Relaxed structures: Fm-3m KF(100) on P-31m SrSb2O6(10-12)

4 cells of KF(100) on 1 of SrSb2O6(10-12), with [001] along [1-210]; the film is strained by +0.5% and +0.2% in the plane and +0.1% along its normal. The learned potential PET-MAD placed the film on the substrate, for up to three pairs of terminations. DFT then relaxed up to 6 Å on each side of the interface, with the rest of the substrate held and the rest of the film rigid, and the same atoms of each slab alone.

The interface (28 F, 28 K, 48 O, 16 Sb and 8 Sr atoms), relaxed in r2SCAN+rVV10:
128
Lattice="5.2861 0 0 0 10.603 0 0 0 50.4" pbc="T T F"
O 2.019 6.416 7.173
O 3.182 9.715 7.182
Sb 2.913 7.898 7.846
O 1.011 0.944 7.982
Sr 2.601 4.292 8.3
O 3.613 1.902 8.546
O 4.485 7.19 8.512
Sb 2.609 0.16 8.817
O 1.994 8.863 9.288
O 0.602 3.425 9.443
Sb 5.278 1.492 9.583
O 4.269 10.4 9.877
O 3.609 4.824 10.411
O 1.643 0.798 10.482
Sr 5.269 8.167 10.541
O 1.004 5.806 10.946
Sb 5.278 4.102 11.234
O 4.623 2.235 11.348
O 3.295 7.29 11.85
Sb 2.633 5.421 12.038
O 1.636 3.708 12.296
O 0.996 8.791 12.71
Sr 2.643 1.441 12.796
O 4.29 4.694 12.882
O 3.639 9.764 13.278
Sb 2.643 8.06 13.565
O 1.992 6.184 13.752
O 0.651 0.651 14.148
Sb 0 9.378 14.335
O 4.29 7.674 14.622
O 3.639 2.141 15.018
Sr 0 5.394 15.104
O 1.647 8.647 15.19
O 0.996 3.114 15.587
Sb 0 1.41 15.874
O 4.636 10.137 16.061
O 3.294 4.604 16.457
Sb 2.643 2.728 16.644
O 1.647 1.024 16.931
O 0.996 6.094 17.327
Sr 2.643 9.347 17.413
O 4.29 1.997 17.499
O 3.639 7.067 17.895
Sb 2.643 5.363 18.183
O 1.992 3.487 18.369
O 0.651 8.557 18.766
Sb 0 6.681 18.952
O 4.29 4.977 19.24
O 3.639 10.047 19.636
Sr 0 2.697 19.722
O 1.646 5.954 19.803
O 0.991 0.42 20.23
Sb 0 9.309 20.485
O 4.625 7.447 20.666
O 3.298 1.886 21.099
Sb 2.646 0.022 21.265
O 1.637 8.935 21.56
O 1.016 3.379 21.929
Sr 2.642 6.65 22.068
O 4.285 9.873 22.115
O 3.655 4.349 22.498
Sb 2.658 2.671 22.825
O 2.059 0.754 23.035
O 0.553 5.926 23.22
Sb 0.03 3.998 23.548
O 4.302 2.285 23.875
Sr 0.055 0.005 24.233
O 1.629 3.208 24.418
O 3.226 7.129 24.414
Sb 4.989 6.76 24.822
O 0.595 8.38 25.011
O 4.789 4.84 25.247
F 0.041 0.941 26.531
K 2.672 1.342 26.873
F 5.091 6.671 26.965
K 2.481 6.48 27.061
K 0.013 3.56 27.327
K 0.099 9.198 27.507
F 2.754 9.357 27.503
F 2.614 3.83 27.576
F 2.607 1.224 29.935
F 2.561 6.531 29.895
K 5.207 6.476 29.942
K 5.251 1.188 30.008
F 5.25 3.824 29.986
K 2.607 3.868 30.035
K 2.64 9.177 30.004
F 5.282 9.142 30.065
K 2.602 1.201 32.627
F 5.245 1.201 32.627
F 2.602 3.852 32.627
K 5.245 3.852 32.627
K 2.602 6.503 32.627
F 5.245 6.503 32.627
F 2.602 9.153 32.627
K 5.245 9.153 32.627
F 2.602 1.201 35.269
K 5.245 1.201 35.269
K 2.602 3.852 35.269
F 5.245 3.852 35.269
F 2.602 6.503 35.269
K 5.245 6.503 35.269
K 2.602 9.153 35.269
F 5.245 9.153 35.269
K 2.602 1.201 37.911
F 5.245 1.201 37.911
F 2.602 3.852 37.911
K 5.245 3.852 37.911
K 2.602 6.503 37.911
F 5.245 6.503 37.911
F 2.602 9.153 37.911
K 5.245 9.153 37.911
F 2.603 1.205 40.566
K 5.254 1.209 40.554
K 2.611 3.859 40.554
F 5.246 3.856 40.566
F 2.603 6.506 40.566
K 5.254 6.51 40.554
K 2.611 9.161 40.554
F 5.246 9.157 40.566
K 2.601 1.201 43.199
F 5.243 1.199 43.177
F 2.599 3.85 43.177
K 5.244 3.852 43.199
K 2.601 6.502 43.199
F 5.243 6.501 43.177
F 2.599 9.152 43.177
K 5.244 9.153 43.199

The strained slab of Fm-3m KF(100) alone (28 F and 28 K atoms), relaxed in r2SCAN+rVV10:
56
Lattice="5.2861 0 0 0 10.603 0 0 0 30.24" pbc="T T F"
K 2.599 1.202 7.19
F 5.242 1.201 7.208
F 2.599 3.852 7.208
K 5.242 3.852 7.19
K 2.599 6.503 7.19
F 5.242 6.503 7.208
F 2.599 9.153 7.208
K 5.242 9.154 7.19
F 2.599 1.202 9.829
K 5.243 1.202 9.838
K 2.6 3.852 9.838
F 5.242 3.853 9.829
F 2.599 6.503 9.829
K 5.243 6.503 9.838
K 2.6 9.154 9.838
F 5.242 9.154 9.829
K 2.6 1.201 12.478
F 5.243 1.201 12.478
F 2.6 3.852 12.478
K 5.243 3.852 12.478
K 2.6 6.503 12.478
F 5.243 6.503 12.478
F 2.6 9.154 12.478
K 5.243 9.154 12.478
F 2.6 1.201 15.12
K 5.243 1.201 15.12
K 2.6 3.852 15.12
F 5.243 3.852 15.12
F 2.6 6.503 15.12
K 5.243 6.503 15.12
K 2.6 9.154 15.12
F 5.243 9.154 15.12
K 2.6 1.201 17.762
F 5.243 1.201 17.762
F 2.6 3.852 17.762
K 5.243 3.852 17.762
K 2.6 6.503 17.762
F 5.243 6.503 17.762
F 2.6 9.154 17.762
K 5.243 9.154 17.762
F 2.601 1.205 20.417
K 5.252 1.209 20.405
K 2.609 3.86 20.405
F 5.244 3.856 20.417
F 2.601 6.507 20.417
K 5.252 6.51 20.405
K 2.609 9.161 20.405
F 5.244 9.157 20.417
K 2.599 1.201 23.05
F 5.241 1.2 23.028
F 2.598 3.85 23.028
K 5.242 3.852 23.05
K 2.599 6.503 23.05
F 5.241 6.501 23.028
F 2.598 9.152 23.028
K 5.242 9.153 23.05
